Relaxed surfaces of SnMg3Ga2O8 (P2/m)

Miller indices refer to the conventional cell with roughly a = 5.6 Å, b = 3.2 Å, c = 8.6 Å, beta = 102.6°. A slab's termination, or an adsorbate's site, needn't be the most stable one. Unless it was free, the lattice is the bulk crystal's, which may come from another functional.

A (001) slab (2 Ga, 3 Mg, 8 O and 1 Sn atoms), relaxed in r2SCAN:
14
Lattice="3.2337 0 0 0 5.6513 0 0 0 20.9099" pbc="T T F"
O 0 0.067 7.065
O 1.617 2.73 7.163
Mg 1.617 4.716 7.41
Ga 0 1.817 7.551
O 1.617 4.757 9.436
O 0 1.832 9.452
Sn 0 0 10.455
Mg 1.617 2.826 10.455
O 1.617 0.895 11.474
O 0 3.819 11.458
Ga 0 3.834 13.359
Mg 1.617 0.935 13.499
O 1.617 2.922 13.747
O 0 5.584 13.845

A (001) slab with H added as an adsorbate (4 Ga, 1 H, 6 Mg, 16 O and 2 Sn atoms, net moment 0.3 μB), relaxed in r2SCAN with the first 16 atoms held:
29
Lattice="-6.4674 0 0 -3.2337 -5.6513 0 0 0 20.9099" pbc="T T F"
O -6.467 -5.584 5.815
O -3.234 -5.584 5.815
O -8.084 -2.922 5.913
O -4.851 -2.922 5.913
Mg -4.851 -0.935 6.16
Mg -1.617 -0.935 6.16
Ga -6.467 -3.834 6.301
Ga -3.234 -3.834 6.301
O -6.467 -3.819 8.202
O -3.234 -3.819 8.202
O -4.851 -0.895 8.186
O -1.617 -0.895 8.186
Mg -4.851 -2.826 9.205
Mg -1.617 -2.826 9.205
Sn -3.234 0 9.205
Sn 0 0 9.205
O -8.099 -4.763 10.279
O -4.836 -4.763 10.279
O -6.467 -1.839 10.269
O -3.234 -1.848 10.254
Ga -6.468 -2.021 12.116
Ga -3.234 -1.857 12.144
Mg -8.028 -4.711 12.245
Mg -4.907 -4.712 12.244
O -4.831 -2.776 12.632
O -1.637 -2.775 12.632
O -3.235 -0.103 12.689
O -6.468 -0.124 12.826
H -6.469 -0.239 13.791
